Relaxed surfaces of ZnS (F-43m)

Miller indices refer to the conventional cell with roughly a = 5.4 Å. A slab's termination, or an adsorbate's site, needn't be the most stable one. Unless it was free, the lattice is the bulk crystal's, which may come from another functional.

A (110) slab (8 S and 8 Zn atoms), relaxed in r2SCAN+rVV10:
16
Lattice="3.7961 0 0 0 5.3685 0 0 0 27.2263" pbc="T T F"
S 1.898 1.371 6.825
Zn 0 0.309 7.395
Zn 1.898 2.616 8.768
S 0 3.964 8.887
S 1.898 1.299 10.735
Zn 0 5.316 10.799
Zn 1.898 2.626 12.64
S 0 3.971 12.682
S 1.898 1.287 14.545
Zn 0 5.311 14.586
Zn 1.898 2.632 16.427
S 0 3.984 16.491
S 1.898 1.279 18.339
Zn 0 5.3 18.459
Zn 1.898 2.993 19.831
S 0 4.055 20.401

A (100) slab (12 S and 12 Zn atoms), relaxed in r2SCAN+rVV10:
24
Lattice="5.3685 0 0 0 5.3685 0 0 0 30.0455" pbc="T T F"
Zn 0 0 8.023
S 1.492 1.492 8.242
S 3.876 3.876 8.242
Zn 2.684 0 9.632
Zn 0 2.684 9.632
S 4.036 1.332 10.994
S 1.332 4.036 10.994
Zn 2.684 2.684 12.322
Zn 0 0 12.352
S 1.347 1.347 13.68
S 4.021 4.021 13.68
Zn 2.684 0 15.023
Zn 0 2.684 15.023
S 4.032 1.337 16.365
S 1.337 4.032 16.365
Zn 0 0 17.723
Zn 2.684 2.684 17.694
S 1.352 1.352 19.051
S 4.016 4.016 19.051
Zn 2.684 0 20.414
Zn 0 2.684 20.414
S 4.176 1.192 21.804
S 1.192 4.176 21.804
Zn 2.684 2.684 22.022
